Relaxed structures from a DFT study of an O vacancy near the interface of amorphous HfO2 on amorphous InGaZnO4

They can include metastable forms and reference structures, such as a clean host or a free molecule. Learned potentials proposed many of the starting structures, and made any amorphous part.

A periodic cell (Ga40Hf80In40O319Zn40, charge +2), relaxed in HSE06:
519
Lattice="11 11 0 -11 11 0 0 0 26.3517" pbc="T T T"
O 7.914 12.05 0.039
O -4.931 8.411 0.111
O 6.073 8.411 0.088
O -3.08 12.066 0.057
In -9.283 9.324 0.246
In 1.723 9.323 0.254
O 4.362 5.735 0.431
O 4.365 16.725 0.435
O -5.811 11.093 0.487
O 5.184 11.092 0.477
Ga 0.87 4.33 0.725
O -7.567 8.285 0.665
O 3.442 8.289 0.663
Ga 0.867 15.325 0.714
In -1.433 2.128 0.909
O -0.611 5.6 0.864
In -1.411 13.116 0.923
O -0.605 16.602 0.872
Zn -5.773 13.031 1.023
Zn 5.222 13.03 1.011
O 0.201 7.969 1.125
O 0.193 18.974 1.121
O -3.324 9.792 1.511
O 7.672 9.783 1.504
Zn -4.033 7.472 1.594
Zn 6.977 7.487 1.584
O -3.811 5.411 1.684
O -3.811 16.418 1.681
In -6.161 9.569 1.821
In 4.841 9.571 1.814
In -1.293 9.534 1.874
O -10.26 10.295 1.857
O 0.742 10.297 1.857
In -9.115 12.033 1.935
In 1.888 12.036 1.921
In -1.296 20.532 1.873
O 0.764 2.836 1.992
O 1.843 5.37 1.984
Zn 7.27 11.595 2.047
O 0.745 13.825 1.979
O 1.842 16.358 1.976
Zn -3.725 11.598 2.066
Ga -1.993 5.504 2.209
In 3.635 6.608 2.202
O -7.356 13.144 2.22
O 3.643 13.153 2.21
Ga -1.996 16.505 2.211
In 3.627 17.608 2.195
O -2.222 7.443 2.304
O -2.218 18.444 2.311
O -4.387 13.416 2.385
O 6.615 13.421 2.363
Ga 0.653 6.768 2.471
Ga 0.645 17.759 2.457
O -1.756 3.665 2.627
O -1.763 14.664 2.628
O -1.742 11.872 2.672
O 9.247 11.88 2.669
O -5.655 7.748 2.775
O 5.354 7.753 2.768
O -7.801 10.433 2.832
O 3.202 10.443 2.823
Zn 2.953 3.779 2.906
Zn 2.957 14.785 2.903
Zn -4.801 15.218 2.914
Zn 6.194 15.215 2.924
O 1.985 7.832 3.111
O 1.977 18.818 3.111
O -5.145 10.84 3.397
O 5.857 10.845 3.384
O 4.504 4.897 3.463
O 4.501 15.906 3.472
O -0.541 5.924 3.624
Ga -9.378 9.606 3.575
Ga 1.63 9.618 3.575
O -0.54 16.921 3.626
Zn -6.767 11.917 3.722
Zn 4.236 11.924 3.71
In 0.104 3.847 3.794
Zn 8.156 13.45 3.831
Zn -2.849 13.457 3.849
In 0.098 14.843 3.786
O -0.709 9.289 3.929
O -0.7 20.287 3.93
O -9.789 11.601 4.105
O 1.212 11.603 4.102
O -3.362 5.994 4.532
In -1.908 7.598 4.507
O -3.352 16.986 4.534
In -1.894 18.589 4.513
O 1.992 4.018 4.589
In -0.816 11.365 4.601
In 10.185 11.364 4.6
O 1.986 15.01 4.581
In -5.229 7.184 4.74
In 5.784 7.186 4.737
Ga 6.84 10.37 4.832
O 3.676 6.846 4.938
Ga -4.168 10.377 4.856
O -3.736 8.644 4.988
O 7.278 8.641 4.975
O -4.228 14.274 5.045
O 6.78 14.274 5.024
O 3.665 17.85 4.968
O -0.792 2.634 5.192
O -2.833 11.668 5.24
O 8.173 11.653 5.242
O -0.806 13.646 5.192
O -8.961 9.432 5.434
O 2.051 9.432 5.43
O -7.272 12.68 5.411
O 3.738 12.692 5.397
In 3.632 4.85 5.541
In 3.611 15.85 5.547
Ga -3.758 4.819 5.887
Ga -3.757 15.82 5.896
Zn 5.436 13.152 6.041
Ga -8.017 8.032 6.146
Ga 2.993 8.021 6.124
In -9 11.607 6.095
In 2.008 11.62 6.085
Zn -5.582 13.161 6.065
O -5.383 5.609 6.309
O 5.625 5.626 6.309
O -5.033 11.09 6.335
O 5.973 11.075 6.313
O -1.095 7.497 6.446
O -0.049 10.735 6.503
O -1.105 18.502 6.466
O -0.063 21.746 6.512
O -6.272 8.489 6.735
O 4.738 8.471 6.721
Zn 0.374 8.787 6.754
Zn 0.355 19.801 6.76
Ga -0.38 3.033 6.942
Ga -0.388 14.059 6.94
Ga 7.72 11.948 7.085
Ga -3.276 11.996 7.083
O 0.054 4.748 7.419
O -2.687 4.892 7.392
O 1.805 7.419 7.37
O 0.041 15.77 7.446
O -2.701 15.911 7.41
O 1.794 18.454 7.405
Ga 4.862 10.146 7.452
Ga -6.144 10.16 7.476
O 0.976 1.906 7.624
O 3.294 4.503 7.56
Ga -1.246 6.082 7.553
O 0.977 12.925 7.585
O 3.255 15.522 7.564
Ga -1.264 17.101 7.596
Zn -5.478 6.97 7.718
Zn 5.54 6.967 7.736
O -7.887 10.719 7.72
O 3.124 10.715 7.695
O 6.452 13.223 7.694
O -4.549 13.256 7.71
O -1.826 2.157 7.766
O -1.829 13.184 7.77
Zn 1.733 5.594 8.047
O -2.569 10.611 8.069
O 8.431 10.593 8.113
Zn 1.712 16.628 8.09
In -0.627 11.383 8.428
In 10.363 11.392 8.459
O -3.852 7.293 8.692
O 7.15 7.282 8.738
In -3.246 3.442 8.893
O 0.587 9.527 8.85
In -3.231 14.486 8.926
O 0.564 20.556 8.861
O 5.716 10.404 9.027
O -5.275 10.416 9.05
Zn 2.002 13.297 9.136
Zn 2.044 2.226 9.157
In -3.465 9.204 9.238
Ga 4.18 15.544 9.236
Ga 4.182 4.55 9.258
O 4.46 6.464 9.255
O -0.774 6.671 9.3
In 7.508 9.194 9.285
Ga -8.646 9.988 9.265
Ga 2.356 10.033 9.251
O 4.476 17.442 9.256
O -0.803 17.689 9.346
Zn -5.521 12.399 9.443
Zn 5.457 12.367 9.436
O 3.912 13.699 9.537
O -7.084 13.691 9.568
O -7.382 8.903 10.022
O -4.942 15.523 10.026
O 6.076 15.488 9.97
O 2.369 5.376 10.084
Ga -0.116 8.32 10.068
O 3.56 8.932 10.079
O 2.355 16.422 10.108
Ga -0.133 19.337 10.07
O -8.848 11.449 10.312
O 2.116 11.511 10.254
O -3.883 13.026 10.294
O 7.119 12.961 10.285
O -0.957 11.927 10.378
O 10.026 11.938 10.438
In -4.716 6.6 10.529
Ga 3.109 7.132 10.527
Ga 3.13 18.14 10.545
O -2.053 3.956 10.574
In 6.256 6.636 10.596
O -1.747 9.015 10.558
O -2.061 15.002 10.631
O -1.753 20.046 10.62
Ga -1.442 5.679 10.703
Ga -1.443 16.725 10.803
O 1.322 13.786 10.924
O 1.337 2.706 10.955
O 1.343 7.853 11.122
O -4.519 8.782 11.086
O 6.425 8.784 11.102
Ga -6.099 9.84 11.108
O 1.365 18.922 11.076
Ga 4.858 9.827 11.159
O -5.959 11.664 11.312
O 4.973 11.657 11.295
In 8.235 11.648 11.364
In -2.725 11.757 11.353
Zn 0.613 0.633 11.543
Zn 0.61 11.701 11.527
In 3.351 12.885 11.538
Ga 1.717 4.362 11.569
O -2.86 6.422 11.587
In -7.614 12.824 11.588
Ga 1.655 15.437 11.621
Zn -4.283 14.444 11.711
Zn 6.731 14.372 11.66
O -2.877 17.473 11.659
O -0.031 5.151 11.784
O -6.474 6.743 11.872
O 4.431 6.734 11.866
O -0.054 16.239 11.912
O 3.443 14.946 12.146
O 3.485 3.914 12.155
In -1.198 3.204 12.397
In -2.53 8.496 12.449
In -1.204 14.305 12.494
O 0.293 10.035 12.552
In -2.366 19.482 12.562
O 0.27 20.976 12.573
O -6.78 9.435 12.799
Ga 4.379 5.27 12.927
O 4.283 9.45 12.903
O -3.138 13.234 12.902
O 7.927 13.194 12.877
Ga 4.428 16.233 12.895
Ga 1.025 8.423 12.969
O 7.882 10.519 13.01
O -2.917 10.562 12.979
Ga 1.064 19.347 12.957
O 6.161 15.536 13.12
O -0.194 1.632 13.223
O -0.677 7.559 13.242
O -0.278 12.625 13.178
O -4.89 15.61 13.208
O 2.598 12.099 13.294
O -8.332 12.076 13.384
O -0.594 18.52 13.376
Zn -5.508 8.271 13.515
O 2.012 17.715 13.453
O 1.228 4.009 13.6
Zn -3.287 5.818 13.63
O 1.955 6.757 13.605
O 1.131 14.955 13.588
Zn 5.769 8.65 13.693
Hf 0.155 5.794 13.824
O -3.79 7.66 13.809
Zn -3.292 16.862 13.77
O -1.61 4.644 13.938
O 7.332 7.73 13.921
Zn -0.831 10.786 13.866
Zn 10.394 10.771 14.014
O -1.65 15.666 14.013
Zn 3.261 10.479 14.144
Hf 0.216 16.758 14.138
Zn -7.72 10.354 14.174
Hf 1.442 2.205 14.469
Hf 1.383 13.168 14.462
Hf -3.624 12.025 14.627
Hf 7.413 11.999 14.609
O 1.879 8.992 14.707
O 4.302 16.545 14.728
O 1.86 19.877 14.743
O 4.135 5.584 14.781
O -5.386 13.303 15.104
O 5.672 13.305 15.077
Hf 3.192 7.428 15.195
O 8.974 10.936 15.327
Hf 2.998 18.148 15.266
O -6.28 8.239 15.357
O 4.846 8.396 15.444
O -2.084 10.921 15.357
Hf -5.397 15.279 15.429
Hf 5.753 15.283 15.389
O 0.622 11.359 15.505
O -3.541 5.211 15.591
O -10.325 11.338 15.55
O -4.94 10.866 15.736
O 6.102 10.867 15.726
O -2.607 13.381 15.726
O 8.485 13.42 15.71
O -3.701 16.193 15.709
O -0.131 5.814 15.805
O 2.84 13.654 15.838
O 1.654 16.685 15.82
O -8.152 13.673 15.916
O 0.027 13.825 15.911
O -0.789 17.012 15.939
O 0.112 2.794 15.978
Hf -1.693 4.275 16.116
O -7.676 10.761 16.09
O 3.282 10.843 16.066
Hf -1.818 15.284 16.196
Hf -1.041 12.172 16.549
Hf 4.524 12.305 16.521
Hf -1.017 1.16 16.578
Hf -6.478 12.27 16.56
Hf -9.66 9.727 16.716
Hf 1.24 9.79 16.675
Hf -5.133 9.051 16.797
O 7.577 7.836 16.943
O -3.466 8.022 16.928
O 2.366 7.587 16.979
Hf 6.077 9.163 17.018
O -0.207 8.215 17.122
O 2.431 18.858 17.138
O -0.162 19.249 17.135
O 5.488 15.326 17.332
O -5.649 15.286 17.363
Hf 1.773 14.341 17.487
Hf 0.624 17.401 17.455
Hf 1.728 3.227 17.589
Hf 0.636 6.436 17.618
O -0.094 4.32 17.719
O -0.101 15.325 17.677
O -0.536 10.583 17.754
O 10.363 10.57 17.789
O -2.603 4.664 17.866
O -5.865 7.418 17.932
O 5.171 7.509 17.984
O 5.881 12.498 18.027
O -2.678 15.606 17.976
Hf -1.963 8.745 18.141
O -5.16 12.484 18.064
Hf -4.2 17.098 18.149
Hf -1.948 19.669 18.137
Hf -4.237 6.11 18.176
O 3.505 13.3 18.245
O -1.718 1.91 18.322
O 2.208 10.14 18.328
O 7.594 10.095 18.284
O -1.666 12.945 18.305
O -7.562 13.236 18.332
O -8.776 10.232 18.387
O 2.113 5.118 18.509
O -5.905 9.933 18.52
O -3.058 10.378 18.541
O 4.974 10.017 18.568
O 1.069 12.907 18.603
O 2.125 16.14 18.553
O 0.952 1.833 18.694
Hf -7.433 8.484 19.029
Hf 3.59 8.483 19.039
O -2.856 7.188 19.227
Hf -5.777 14.224 19.185
Hf 5.248 14.228 19.158
Hf -1.225 3.699 19.287
O -0.399 6.191 19.333
Hf -1.165 14.722 19.304
O -0.398 17.15 19.334
O -2.847 18.152 19.263
O 1.691 7.694 19.6
Hf -1.296 11.367 19.638
O -5.134 5.281 19.712
Hf 6.312 11.266 19.712
Hf 9.87 11.376 19.666
Hf 2.585 11.799 19.654
O -5.157 16.29 19.71
O 1.692 18.748 19.698
Hf -4.674 11.252 19.762
Hf -8.401 11.776 19.753
O -0.982 9.027 19.937
O -0.982 20.083 19.921
O -4.156 13.503 20.19
O 6.861 13.514 20.186
Hf 1.404 5.731 20.42
O -6.419 12.259 20.413
O 4.577 12.271 20.358
Hf 1.39 16.747 20.373
O -2.378 4.748 20.496
O -7.946 9.893 20.624
O 2.993 9.898 20.601
O 0.57 11.146 20.589
O -2.342 15.713 20.55
O 0.407 4.025 20.672
O -6.719 7.571 20.668
O 4.277 7.608 20.687
O 8.168 11.044 20.7
O -10.372 11.142 20.687
O -1.24 13.138 20.742
O 0.435 15.008 20.701
O -1.239 2.139 20.772
O -6.832 14.833 20.808
O 4.186 14.826 20.791
Hf -1.741 6.638 20.937
O -2.872 11.15 20.903
Hf 0.827 9.114 21.009
Hf -1.735 17.602 20.955
Hf 0.82 20.076 21.059
O 2.3 12.97 21.335
O 6.018 9.949 21.445
O -8.706 13.023 21.387
O -4.986 9.913 21.451
Hf 4.696 5.715 21.607
Hf 4.662 16.712 21.61
O 0.191 6.996 21.723
O 0.168 18.027 21.748
Hf -3.482 3.578 21.772
Hf -3.482 14.544 21.77
Hf 0.414 2.25 21.908
O -3.047 7.815 21.877
Hf 0.419 13.208 21.866
O -3.04 18.814 21.869
O 2.565 5.926 21.996
O 2.542 16.912 21.99
O -4.497 5.226 22.298
Hf -6.781 9.213 22.28
Hf 4.208 9.227 22.268
Hf 7.931 9.77 22.336
Hf -6.862 13.329 22.349
Hf 4.136 13.32 22.315
O -4.474 16.22 22.297
Hf -3.073 9.769 22.389
O -0.888 9.544 22.55
O -0.892 20.561 22.546
O 2.093 8.68 22.579
O 2.11 19.665 22.605
O -2.058 5.589 22.828
O 4.051 11.221 22.837
O -6.954 11.217 22.859
O -4.833 13.424 22.905
O 6.17 13.425 22.881
O -2.048 16.608 22.865
O -5.899 7.383 23.103
O 5.112 7.396 23.097
O -2.275 2.896 23.242
O 4.167 4.286 23.222
O -2.271 13.868 23.238
O 4.151 15.272 23.213
O 0.631 11.8 23.444
O 0.621 0.829 23.463
O 0.421 3.41 23.534
Hf 1.543 6.975 23.467
O 0.415 14.371 23.514
Hf 1.546 17.949 23.463
Hf -3.752 6.729 23.575
Hf -3.745 17.742 23.581
O 8.525 11.13 23.95
O -2.469 11.099 24.002
O -3.74 8.765 24.106
O 7.277 8.79 24.073
O -7.732 13.111 24.309
O 3.258 13.1 24.285
Hf -1.294 15.393 24.338
Hf -1.31 4.418 24.356
Hf -0.582 10.403 24.363
Hf 10.399 10.419 24.362
O -7.014 9.264 24.512
O 3.974 9.267 24.493
O 0.094 6.027 24.573
O -4.865 11.313 24.596
O 6.128 11.316 24.586
Hf -3.661 12.984 24.585
Hf 7.335 12.979 24.569
O 0.099 17.01 24.586
O 2.96 6.345 24.693
O 2.968 17.333 24.697
O -5.099 5.849 24.903
O 0.642 8.62 24.89
Hf -6.864 11.235 24.889
Hf 4.132 11.238 24.875
O -5.106 16.854 24.896
O 0.63 19.625 24.885
Hf 1.211 2.055 25.023
Hf 1.209 13.048 25
Hf 3.998 4.358 25.187
O -2.483 6.343 25.224
Hf 3.989 15.356 25.178
Hf -6.412 7.422 25.336
Hf 4.583 7.425 25.328
O -2.505 17.388 25.251
O -2.779 3.608 25.577
O -2.78 14.63 25.554
Hf -3.703 10.019 25.787
Hf 7.291 10.017 25.77
O -5.447 14.087 25.765
O 5.545 14.082 25.751
Hf -0.833 18.276 25.849
O -0.197 0.789 25.915
O -0.268 3.323 25.936
Hf -0.833 7.273 25.857
O -1.682 9.234 25.873
O -0.188 11.781 25.907
O -0.27 14.316 25.928
O -1.687 20.252 25.861
O 2.251 3.695 26.006
O 2.248 14.683 25.997
O -8.617 11.379 26.126
O 2.389 11.374 26.121
Zn -4.166 15.804 26.243
Zn -4.181 4.779 26.254
